Relaxed structures: P63/mmc ScAl3C3(0001) on Pnma LaYO3(110)

6 cells of ScAl3C3(0001) on 1 of LaYO3(110), with [01-10] along [001]; the film is strained by +4.1% and +1.4% in the plane and −1.0% along its normal. The learned potential PET-MAD placed the film on the substrate, for up to three pairs of terminations. DFT then relaxed up to 6 Å on each side of the interface, with the rest of the substrate held and the rest of the film rigid, and the same atoms of each slab alone.

The strained slab of P63/mmc ScAl3C3(0001) alone (54 Al, 54 C and 18 Sc atoms), relaxed in r2SCAN+rVV10:
126
Lattice="5.8676 0 0 0 10.437 0 0 0 38.4" pbc="T T F"
Sc 5.501 2.639 7.19
Sc 5.501 6.118 7.19
Sc 5.501 9.597 7.189
C 0.62 0.899 8.136
C 0.62 4.378 8.136
C 0.62 7.857 8.136
C 3.766 2.639 8.416
C 3.766 6.118 8.416
C 3.766 9.597 8.415
Al 1.824 2.639 8.823
Al 1.824 6.118 8.823
Al 1.824 9.597 8.823
Al 4.512 0.899 9.013
Al 4.512 4.378 9.013
Al 4.512 7.858 9.013
C 1.693 2.639 10.891
Al 3.679 2.639 10.919
C 1.693 6.118 10.891
Al 3.679 6.118 10.918
C 1.693 9.597 10.891
Al 3.679 9.597 10.919
Al 0.735 0.9 10.951
C 4.635 0.899 10.98
Al 0.735 4.379 10.952
C 4.635 4.378 10.98
Al 0.735 7.857 10.951
C 4.635 7.858 10.98
Al 4.64 0.899 12.934
Al 1.706 2.639 12.934
Al 4.64 4.378 12.934
Al 1.706 6.118 12.934
Al 4.64 7.857 12.934
Al 1.706 9.597 12.934
C 0.734 0.9 13.623
C 3.668 2.64 13.623
C 0.734 4.379 13.623
C 3.668 6.119 13.623
C 0.734 7.858 13.623
C 3.668 9.598 13.623
Sc 2.673 0.899 15.072
Sc 5.607 2.639 15.072
Sc 2.673 4.378 15.072
Sc 5.607 6.118 15.072
Sc 2.673 7.857 15.072
Sc 5.607 9.597 15.072
C 4.612 0.9 16.526
C 1.678 2.639 16.526
C 4.612 4.379 16.526
C 1.678 6.118 16.526
C 4.612 7.858 16.526
C 1.678 9.597 16.526
Al 0.707 0.899 17.209
Al 3.64 2.639 17.209
Al 0.707 4.378 17.209
Al 3.64 6.118 17.209
Al 0.707 7.857 17.209
Al 3.64 9.597 17.209
C 0.712 0.899 19.201
Al 4.603 0.898 19.197
Al 1.669 2.638 19.197
C 3.645 2.638 19.201
C 0.712 4.378 19.201
Al 4.603 4.377 19.197
Al 1.669 6.117 19.197
C 3.645 6.117 19.201
C 0.712 7.857 19.201
Al 4.603 7.856 19.197
Al 1.669 9.596 19.197
C 3.645 9.596 19.201
Al 0.706 0.899 21.193
Al 3.639 2.638 21.193
Al 0.706 4.378 21.193
Al 3.639 6.117 21.193
Al 0.706 7.857 21.193
Al 3.639 9.596 21.193
C 4.61 0.898 21.881
C 1.676 2.637 21.881
C 4.61 4.377 21.881
C 1.676 6.116 21.881
C 4.61 7.856 21.881
C 1.676 9.595 21.881
Sc 2.673 0.899 23.332
Sc 5.607 2.638 23.332
Sc 2.673 4.378 23.332
Sc 5.607 6.117 23.332
Sc 2.673 7.857 23.332
Sc 5.607 9.597 23.332
C 0.733 0.899 24.786
C 3.667 2.638 24.786
C 0.733 4.378 24.786
C 3.667 6.117 24.786
C 0.733 7.857 24.786
C 3.667 9.597 24.786
Al 4.639 0.9 25.47
Al 1.705 2.64 25.47
Al 4.639 4.379 25.47
Al 1.705 6.119 25.47
Al 4.639 7.858 25.47
Al 1.705 9.598 25.47
C 1.704 2.638 27.423
C 1.704 6.117 27.423
C 1.704 9.596 27.423
Al 0.742 0.899 27.479
C 4.63 0.897 27.516
Al 3.678 2.637 27.496
Al 0.742 4.378 27.479
C 4.63 4.376 27.516
Al 3.678 6.116 27.496
Al 0.742 7.857 27.479
C 4.63 7.855 27.516
Al 3.678 9.595 27.496
Al 1.579 2.639 29.377
Al 1.579 6.118 29.377
Al 1.579 9.597 29.377
Al 4.757 0.896 29.596
Al 4.757 4.375 29.596
Al 4.757 7.854 29.596
C 0.845 0.9 29.965
C 0.845 4.379 29.965
C 0.845 7.858 29.965
C 3.538 2.639 30.224
C 3.538 6.118 30.224
C 3.538 9.597 30.224
Sc 2.542 0.902 31.224
Sc 2.542 4.381 31.224
Sc 2.542 7.86 31.224
